Relaxed structures: K2Na2PoTe

In K2Na2PoTe, every Te atom was replaced by S or Se. Each began in the structure of K2Na2PoTe, and the atoms and the lattice relaxed within its symmetry.

K2Na2PoTe (P4/nmm), relaxed in PBEsol (VASP):
{"group": "P4/nmm", "origin": 2, "cell": {"a": 5.034, "c": 16.713}, "sites": [["K", "2c", 0.25, 0.25, 0.3303], ["K", "2c", 0.25, 0.25, 0.8202], ["Na", "2a", 0.25, 0.75, 0], ["Na", "2b", 0.25, 0.75, 0.5], ["Po", "2c", 0.25, 0.25, 0.1174], ["Te", "2c", 0.25, 0.25, 0.6105]]}

K2Na2PoTe (P4/nmm), relaxed in r2SCAN (VASP):
{"group": "P4/nmm", "origin": 2, "cell": {"a": 5.091, "c": 16.732}, "sites": [["K", "2c", 0.25, 0.25, 0.3308], ["K", "2c", 0.25, 0.25, 0.8206], ["Na", "2a", 0.25, 0.75, 0], ["Na", "2b", 0.25, 0.75, 0.5], ["Po", "2c", 0.25, 0.25, 0.1158], ["Te", "2c", 0.25, 0.25, 0.6088]]}

K2Na2PoTe (P4/nmm), relaxed in HSE06 (VASP):
{"group": "P4/nmm", "origin": 2, "cell": {"a": 5.093, "c": 16.826}, "sites": [["K", "2c", 0.25, 0.25, 0.3306], ["K", "2c", 0.25, 0.25, 0.8204], ["Na", "2a", 0.25, 0.75, 0], ["Na", "2b", 0.25, 0.75, 0.5], ["Po", "2c", 0.25, 0.25, 0.116], ["Te", "2c", 0.25, 0.25, 0.6091]]}

K2Na2PoTe (P4/nmm), relaxed in LDA (SIESTA):
{"group": "P4/nmm", "origin": 2, "cell": {"a": 4.912, "c": 16.489}, "sites": [["K", "2c", 0.25, 0.25, 0.3301], ["K", "2c", 0.25, 0.25, 0.8201], ["Na", "2a", 0.25, 0.75, 0], ["Na", "2b", 0.25, 0.75, 0.5], ["Po", "2c", 0.25, 0.25, 0.1187], ["Te", "2c", 0.25, 0.25, 0.6119]]}

K2Na2PoS (P4/nmm), relaxed in r2SCAN (VASP):
{"group": "P4/nmm", "origin": 2, "cell": {"a": 4.905, "c": 15.629}, "sites": [["K", "2c", 0.25, 0.25, 0.3534], ["K", "2c", 0.25, 0.25, 0.7953], ["Na", "2a", 0.25, 0.75, 0], ["Na", "2b", 0.25, 0.75, 0.5], ["Po", "2c", 0.25, 0.25, 0.1284], ["S", "2c", 0.25, 0.25, 0.589]]}

K2Na2PoS (P4/nmm), relaxed in HSE06 (VASP):
{"group": "P4/nmm", "origin": 2, "cell": {"a": 4.918, "c": 15.725}, "sites": [["K", "2c", 0.25, 0.25, 0.3526], ["K", "2c", 0.25, 0.25, 0.7954], ["Na", "2a", 0.25, 0.75, 0], ["Na", "2b", 0.25, 0.75, 0.5], ["Po", "2c", 0.25, 0.25, 0.1283], ["S", "2c", 0.25, 0.25, 0.5896]]}

K2Na2PoSe (P4/nmm), relaxed in r2SCAN (VASP):
{"group": "P4/nmm", "origin": 2, "cell": {"a": 4.955, "c": 16.1}, "sites": [["K", "2c", 0.25, 0.25, 0.3447], ["K", "2c", 0.25, 0.25, 0.8047], ["Na", "2a", 0.25, 0.75, 0], ["Na", "2b", 0.25, 0.75, 0.5], ["Po", "2c", 0.25, 0.25, 0.1238], ["Se", "2c", 0.25, 0.25, 0.5971]]}

K2Na2PoSe (P4/nmm), relaxed in HSE06 (VASP):
{"group": "P4/nmm", "origin": 2, "cell": {"a": 4.976, "c": 16.153}, "sites": [["K", "2c", 0.25, 0.25, 0.3442], ["K", "2c", 0.25, 0.25, 0.8052], ["Na", "2a", 0.25, 0.75, 0], ["Na", "2b", 0.25, 0.75, 0.5], ["Po", "2c", 0.25, 0.25, 0.1236], ["Se", "2c", 0.25, 0.25, 0.5974]]}

K2Na2PoSe (P4/nmm), relaxed in LDA (SIESTA):
{"group": "P4/nmm", "origin": 2, "cell": {"a": 4.802, "c": 15.823}, "sites": [["K", "2c", 0.25, 0.25, 0.3444], ["K", "2c", 0.25, 0.25, 0.8047], ["Na", "2a", 0.25, 0.75, 0], ["Na", "2b", 0.25, 0.75, 0.5], ["Po", "2c", 0.25, 0.25, 0.1265], ["Se", "2c", 0.25, 0.25, 0.6001]]}
